Relaxed structures from a DFT study of Be on Si's site in SiC (F-43m)

They can include metastable forms and reference structures, such as a clean host or a free molecule. Learned potentials proposed many of the starting structures, and made any amorphous part.

A periodic cell (BeC128Si127, charge -1, net moment 1 μB), relaxed in r2SCAN:
256
Lattice="-8.7134 8.7134 8.7134 8.7134 -8.7134 8.7134 8.7134 8.7134 -8.7134" pbc="T T T"
C 7.624 7.625 -7.616
C 7.626 5.444 -5.443
C 11.979 5.445 -5.446
C 5.442 7.628 -5.443
C 9.8 7.619 -5.444
C 7.618 9.801 -5.444
C 5.444 11.981 -5.446
Si 4.355 4.356 -4.356
Si 8.71 4.359 -4.36
Si 13.068 4.357 -4.357
Si 6.534 6.535 -4.364
Si 10.887 6.534 -4.359
Si 8.712 8.713 -4.363
Si 6.533 10.888 -4.359
Si 4.355 13.069 -4.357
C 3.266 3.267 -3.268
C 7.624 3.266 -3.266
C 11.979 3.268 -3.267
C 5.445 5.446 -3.267
C 9.801 5.445 -3.266
C 3.265 7.625 -3.266
C 7.623 7.624 -3.269
C 5.443 9.802 -3.266
C 3.266 11.98 -3.267
Si 8.712 2.178 -2.178
Si 13.074 2.179 -2.177
Si 6.534 4.356 -2.18
Si 10.891 4.357 -2.179
Si 4.355 6.535 -2.18
Si 8.712 6.536 -2.181
Si 2.177 8.713 -2.178
Si 6.534 8.713 -2.181
Si 4.355 10.892 -2.179
Si 2.178 13.076 -2.177
C 7.623 1.089 -1.088
C 11.98 1.089 -1.089
C 5.445 3.267 -1.091
C 9.801 3.267 -1.088
C 3.266 5.446 -1.091
C 7.623 5.446 -1.089
C 11.978 5.447 -1.088
C 1.088 7.624 -1.088
C 5.445 7.624 -1.089
C 3.266 9.803 -1.088
C 1.088 11.981 -1.089
C 5.445 11.979 -1.088
Si 4.348 0 0
Si 8.712 0 0.001
Si 13.077 0 0.001
Si 2.177 2.178 -0.019
Si 6.532 2.178 0
Si 10.893 2.178 0
Si 15.267 2.152 -0.016
Si -0.001 4.35 0
Si 4.358 4.359 -0.003
Si 8.713 4.357 0
Si 13.071 4.353 -0.002
Si 2.177 6.534 0
Si 6.535 6.536 0
Si -0.001 8.713 0.001
Si 4.356 8.714 0
Si 2.176 10.895 0
Si -0.001 13.079 0.001
Si 4.352 13.072 -0.002
Si 2.15 15.268 -0.016
C 7.623 -1.089 1.089
C 11.98 -1.089 1.09
C 5.444 1.089 1.089
C 9.801 1.089 1.089
C 14.158 1.089 1.089
C 3.272 3.274 1.089
C 7.623 3.268 1.09
C 11.98 3.267 1.09
C 1.088 5.445 1.089
C 5.446 5.447 1.09
C 9.801 5.446 1.09
C -1.09 7.624 1.089
C 3.266 7.624 1.09
C 7.623 7.625 1.09
C 1.088 9.803 1.089
C 5.445 9.802 1.09
C -1.09 11.981 1.09
C 3.266 11.981 1.09
C 1.088 14.16 1.089
C 1.178 1.179 1.179
Si 8.712 -2.178 2.179
Si 13.074 -2.177 2.179
Si 2.177 -0.02 2.179
Si 6.532 0 2.179
Si 10.893 0 2.178
Si 15.267 -0.016 2.152
Si -0.021 2.178 2.178
Si 4.354 2.177 2.178
Si 8.713 2.178 2.179
Si 13.075 2.173 2.174
Si 2.176 4.356 2.178
Si 6.535 4.358 2.18
Si 10.892 4.356 2.179
Si -0.001 6.534 2.179
Si 4.357 6.536 2.18
Si 8.713 6.536 2.182
Si -2.18 8.713 2.179
Si 2.177 8.714 2.179
Si 6.535 8.714 2.182
Si -0.002 10.895 2.178
Si 4.355 10.893 2.179
Si -2.179 13.076 2.179
Si 2.172 13.076 2.174
Si -0.017 15.268 2.152
C 7.624 -3.267 3.267
C 11.979 -3.268 3.268
C 5.445 -1.091 3.268
C 9.801 -1.089 3.268
C 3.272 1.089 3.274
C 7.623 1.089 3.268
C 11.98 1.09 3.268
C 1.088 3.274 3.274
C 5.445 3.268 3.268
C 9.801 3.267 3.267
C -1.092 5.446 3.268
C 3.267 5.446 3.268
C 7.623 5.446 3.269
C -3.268 7.625 3.267
C 1.088 7.624 3.268
C 5.445 7.624 3.269
C -1.09 9.803 3.268
C 3.266 9.802 3.267
C -3.269 11.98 3.268
C 1.088 11.981 3.268
Si 8.71 -4.36 4.359
Si 6.534 -2.18 4.357
Si 10.891 -2.179 4.357
Si 4.358 -0.004 4.36
Si 8.713 0 4.357
Si 13.071 -0.002 4.354
Si 2.176 2.177 4.356
Si 6.535 2.18 4.359
Si 10.892 2.178 4.356
Si -0.005 4.359 4.36
Si 4.358 4.359 4.359
Si 8.714 4.36 4.36
Si -2.182 6.535 4.357
Si 2.179 6.536 4.359
Si 6.539 6.54 4.365
Si -0.001 8.714 4.357
Si 4.359 8.716 4.36
Si -2.18 10.892 4.357
Si 2.177 10.893 4.356
C 7.626 -5.444 5.444
C 5.445 -3.268 5.446
C 9.801 -3.267 5.445
C 3.266 -1.091 5.447
C 7.623 -1.09 5.447
C 1.088 1.089 5.446
C 5.446 1.089 5.448
C 9.801 1.089 5.446
C -1.092 3.267 5.447
C 3.267 3.268 5.447
C 7.623 3.268 5.447
C -3.269 5.446 5.446
C 1.088 5.447 5.448
C 5.446 5.447 5.447
C 9.8 5.444 5.445
C -5.445 7.627 5.444
C -1.091 7.624 5.447
C 3.267 7.624 5.447
C 7.624 7.625 5.449
C -3.268 9.802 5.445
C 1.088 9.802 5.446
C 5.443 9.802 5.445
Si 6.534 -4.364 6.536
Si 10.887 -4.36 6.534
Si 4.355 -2.18 6.535
Si 8.712 -2.181 6.536
Si 2.177 0 6.534
Si 6.535 -0.001 6.537
Si -0.001 2.178 6.534
Si 4.357 2.18 6.537
Si 8.713 2.181 6.536
Si -2.182 4.356 6.535
Si 2.179 4.358 6.537
Si 6.539 4.364 6.541
Si -4.365 6.535 6.536
Si -0.002 6.536 6.537
Si 4.363 6.54 6.541
Si -2.182 8.713 6.536
Si 2.18 8.714 6.536
Si -4.361 10.888 6.534
Si 8.728 6.557 6.557
Si 6.555 8.729 6.557
C 7.624 -7.617 7.625
C 5.442 -5.444 7.628
C 9.8 -5.445 7.62
C 7.623 -3.269 7.625
C 1.088 -1.089 7.624
C 5.445 -1.09 7.625
C -1.09 1.089 7.624
C 3.266 1.089 7.624
C 7.623 1.089 7.625
C 1.088 3.268 7.624
C 5.445 3.268 7.624
C -5.445 5.444 7.628
C -1.091 5.446 7.625
C 3.267 5.446 7.624
C 7.624 5.449 7.626
C -7.618 7.625 7.625
C -3.27 7.624 7.625
C 1.088 7.625 7.625
C 5.448 7.625 7.626
C -5.446 9.801 7.62
Be 8.58 8.581 8.581
Si 2.177 -2.178 8.714
Si 6.534 -2.181 8.714
Si -0.001 0 8.714
Si 4.356 0 8.714
Si -2.18 2.178 8.714
Si 2.177 2.178 8.715
Si 6.535 2.181 8.715
Si -0.001 4.357 8.714
Si 4.359 4.36 8.716
Si -2.182 6.536 8.714
Si 2.18 6.536 8.715
Si 6.555 6.557 8.729
C 7.618 -5.445 9.802
C 5.443 -3.267 9.803
C 3.266 -1.089 9.803
C 1.088 1.089 9.803
C 5.445 1.089 9.803
C -1.09 3.267 9.803
C 3.266 3.267 9.802
C -3.268 5.445 9.803
C 1.088 5.446 9.803
C 5.443 5.444 9.802
C -5.446 7.619 9.802
Si 6.533 -4.36 10.888
Si 4.355 -2.179 10.893
Si 2.176 0 10.895
Si -0.002 2.178 10.895
Si 4.355 2.178 10.894
Si -2.18 4.357 10.892
Si 2.177 4.356 10.894
Si -4.361 6.534 10.888
C 3.266 -3.268 11.981
C 1.088 -1.089 11.982
C -1.09 1.089 11.982
C 3.266 1.09 11.981
C -3.269 3.268 11.981
C 1.088 3.267 11.981
Si 2.178 -2.177 13.076
Si -0.001 0 13.079
Si 4.352 -0.002 13.073
Si -2.179 2.179 13.076
Si 2.172 2.173 13.077
C 1.088 1.089 14.16
Si 2.15 -0.016 15.268
Si -0.017 2.152 15.269

A periodic cell (BeC128Si127, charge -2), relaxed in r2SCAN:
256
Lattice="-8.7134 8.7134 8.7134 8.7134 -8.7134 8.7134 8.7134 8.7134 -8.7134" pbc="T T T"
C 7.623 7.623 -7.624
Si 6.535 8.709 -6.535
C 5.445 7.624 -5.445
C 9.802 7.623 -5.445
Si 13.061 4.357 -4.356
Si 6.541 6.524 -4.364
Si 10.891 6.527 -4.356
Si 4.358 8.711 -4.356
Si 8.713 8.709 -4.357
Si 4.354 13.07 -4.353
C 3.267 3.268 -3.267
C 11.984 3.265 -3.262
C 5.446 5.444 -3.268
C 9.799 5.45 -3.262
C 3.267 7.623 -3.268
C 7.623 7.624 -3.267
C 5.447 9.803 -3.269
C 3.266 11.981 -3.266
Si 13.065 2.182 -2.181
Si 6.541 4.349 -2.189
Si 2.18 4.357 -2.18
Si 10.891 4.357 -2.186
Si 4.358 6.532 -2.181
Si 8.716 6.531 -2.181
Si 2.177 8.713 -2.169
Si 6.534 8.711 -2.18
Si 4.352 10.888 -2.174
Si 2.17 13.063 -2.166
C 3.264 1.09 -1.086
C 7.623 1.089 -1.09
C 11.979 1.089 -1.089
C 1.088 3.268 -1.089
C 5.445 3.268 -1.089
C 9.802 3.268 -1.09
C 3.267 5.445 -1.09
C 7.623 5.445 -1.089
C 5.446 7.623 -1.09
C 3.271 9.805 -1.093
C 1.087 11.98 -1.086
C 5.444 11.981 -1.088
C 3.265 14.158 -1.087
C 1.088 16.337 -1.088
Si 2.177 2.178 0.001
Si 6.535 2.177 -0.004
Si 10.89 2.179 -0.004
Si 0 4.361 0.002
Si 4.357 4.357 -0.002
Si 8.713 4.356 -0.004
Si 2.177 6.543 0
Si 6.534 6.533 -0.002
Si 0.02 8.744 0.031
Si 4.347 8.713 0
Si 2.147 10.87 0.031
Si 6.529 10.891 0.002
Si -0.023 13.04 0.031
Si 4.344 13.063 0.008
Si 2.17 15.237 0.008
Si -0.002 17.422 0.002
C 3.266 -1.09 1.09
C 7.623 -1.089 1.089
C 11.978 -1.087 1.09
C 1.087 1.089 1.09
C 5.445 1.089 1.089
C 9.801 1.09 1.089
C 14.158 1.089 1.09
C -1.09 3.268 1.09
C 3.266 3.268 1.09
C 7.624 3.267 1.09
C 11.98 3.267 1.089
C 1.088 5.447 1.09
C 5.447 5.444 1.09
C 9.801 5.446 1.089
C -1.09 7.627 1.091
C 3.271 7.62 1.093
C 7.623 7.624 1.09
C 1.098 9.793 1.08
C 5.444 9.803 1.09
C 3.263 11.98 1.091
C 1.087 14.156 1.091
Si 4.352 -2.182 2.183
Si 8.712 -2.178 2.179
Si 2.176 -0.005 2.18
Si 6.534 0 2.18
Si 10.89 0 2.178
Si -0.001 2.178 2.179
Si 4.356 2.178 2.179
Si 8.712 2.178 2.179
Si 13.069 2.178 2.179
Si -2.179 4.361 2.18
Si 2.176 4.361 2.178
Si 6.534 4.356 2.178
Si 10.89 4.356 2.18
Si -0.001 6.55 2.179
Si 4.352 6.539 2.175
Si 8.712 6.535 2.179
Si -2.149 8.744 2.201
Si 2.147 8.744 2.157
Si 6.529 8.714 2.178
Be -0.001 10.892 2.179
Si 4.341 10.892 2.179
Si -2.149 13.04 2.157
Si 2.147 13.04 2.201
Si -0.001 15.234 2.179
C 3.271 -3.263 3.265
C 7.623 -3.268 3.268
C 11.981 -3.268 3.268
C 5.447 -1.087 3.268
C 9.801 -1.089 3.269
C -1.09 1.089 3.268
C 3.266 1.089 3.268
C 7.624 1.09 3.269
C 11.98 1.089 3.269
C -3.269 3.268 3.268
C 1.087 3.268 3.268
C 5.445 3.267 3.269
C 9.801 3.267 3.269
C -1.09 5.447 3.268
C 3.266 5.447 3.268
C 7.623 5.446 3.269
C 11.978 5.444 3.268
C 1.087 7.627 3.267
C 5.444 7.625 3.268
C -1.1 9.793 3.278
C 3.263 9.803 3.267
C -3.266 11.98 3.267
C 1.098 11.991 3.278
C 5.444 11.981 3.268
C -1.09 14.156 3.267
Si 2.17 6.546 4.35
Si -0.023 8.744 4.327
Si 4.344 8.721 4.35
Si -2.149 10.87 4.327
Si 2.147 10.913 4.327
Si 0.02 13.04 4.327
Si -4.347 13.063 4.35
Si 8.713 -4.357 4.357
Si 6.534 -2.176 4.36
Si 10.893 -2.18 4.357
Si 4.358 0 4.36
Si 8.713 0.001 4.362
Si -2.179 2.178 4.357
Si 2.177 2.179 4.357
Si 6.535 2.179 4.362
Si 10.89 2.177 4.362
Si -0.002 4.361 4.356
Si 4.354 4.359 4.357
Si 8.711 4.356 4.362
Si -2.18 6.543 4.358
Si 6.531 6.537 4.357
Si 10.891 6.533 4.36
Si -4.35 8.713 4.358
Si 6.529 10.893 4.356
C 7.623 -5.446 5.447
C 5.446 -3.266 5.448
C 9.801 -3.27 5.444
C 3.267 -1.088 5.448
C 7.623 -1.089 5.447
C 1.088 1.089 5.447
C 5.445 1.089 5.447
C 9.802 1.089 5.448
C -1.09 3.268 5.447
C 3.264 3.267 5.444
C 7.623 3.268 5.448
C -3.27 5.445 5.448
C 1.088 5.447 5.446
C 5.444 5.447 5.445
C 9.802 5.445 5.447
C -5.448 7.623 5.448
C 3.265 7.626 5.445
C 7.624 7.626 5.444
C 1.087 9.803 5.444
C 5.444 9.803 5.446
C -1.09 11.98 5.444
C -1.087 7.62 5.451
C -3.273 9.805 5.451
Si 8.712 -6.535 6.536
Si 6.534 -4.354 6.538
Si 4.358 -2.176 6.538
Si 8.716 -2.175 6.539
Si 2.18 0 6.538
Si 6.541 0.008 6.547
Si -0.001 2.178 6.536
Si 4.359 2.182 6.539
Si -2.182 4.357 6.538
Si 2.177 4.359 6.534
Si 6.534 4.357 6.544
Si -4.361 6.532 6.538
Si -0.005 6.539 6.532
Si 4.353 6.538 6.533
Si 8.708 6.531 6.539
Si -6.536 8.711 6.538
Si -2.18 8.713 6.527
Si 2.17 8.721 6.524
Si 6.531 8.713 6.534
Si -4.354 10.888 6.532
Si -0.001 10.892 6.521
Si 8.712 2.178 6.55
C 7.623 -7.625 7.625
C 5.447 -5.446 7.627
C 3.267 -3.266 7.626
C 7.623 -3.267 7.625
C 1.087 -1.087 7.627
C 5.446 -1.088 7.626
C 9.799 -1.094 7.62
C -1.091 1.089 7.625
C 3.267 1.089 7.625
C 7.624 1.09 7.628
C 1.088 3.267 7.625
C 5.44 3.265 7.62
C -1.09 5.444 7.627
C 3.265 5.447 7.624
C 7.626 5.45 7.62
C -3.27 7.623 7.626
C 1.088 7.625 7.624
C 5.444 7.625 7.624
Si 6.534 -6.534 8.714
Si 4.357 -4.354 8.714
Si 2.18 -2.176 8.714
Si 6.541 -2.167 8.722
Si -0.001 0 8.714
Si 4.367 0.008 8.722
Si 2.182 2.179 8.715
Si 6.564 2.2 8.745
Si -0.002 4.356 8.714
Si 4.364 4.357 8.714
Si -2.182 6.533 8.714
Si 2.177 6.537 8.711
Si 6.534 6.527 8.714
Si -4.36 8.711 8.714
Si -0.002 8.714 8.709
Si 4.354 8.713 8.711
C 5.445 -3.267 9.803
C 3.267 -1.089 9.803
C 1.088 1.09 9.804
C 5.448 1.09 9.804
C -1.091 3.267 9.804
C 3.267 3.268 9.803
C 7.614 3.277 9.794
C -3.269 5.445 9.803
C 1.088 5.446 9.803
C 5.44 5.45 9.806
Si 4.359 -2.175 10.896
Si 2.182 0.001 10.893
Si -0.001 2.178 10.892
Si 4.37 2.178 10.892
Si -2.184 4.356 10.893
Si 2.182 4.356 10.891
Si 4.359 6.531 10.889
C 1.088 -1.089 11.981
C 5.44 -1.094 11.979
C -1.091 1.09 11.981
C 3.267 1.089 11.982
C 1.088 3.267 11.981
Si -0.002 0 13.07
Si 2.182 2.177 13.07
C 1.088 1.089 14.16
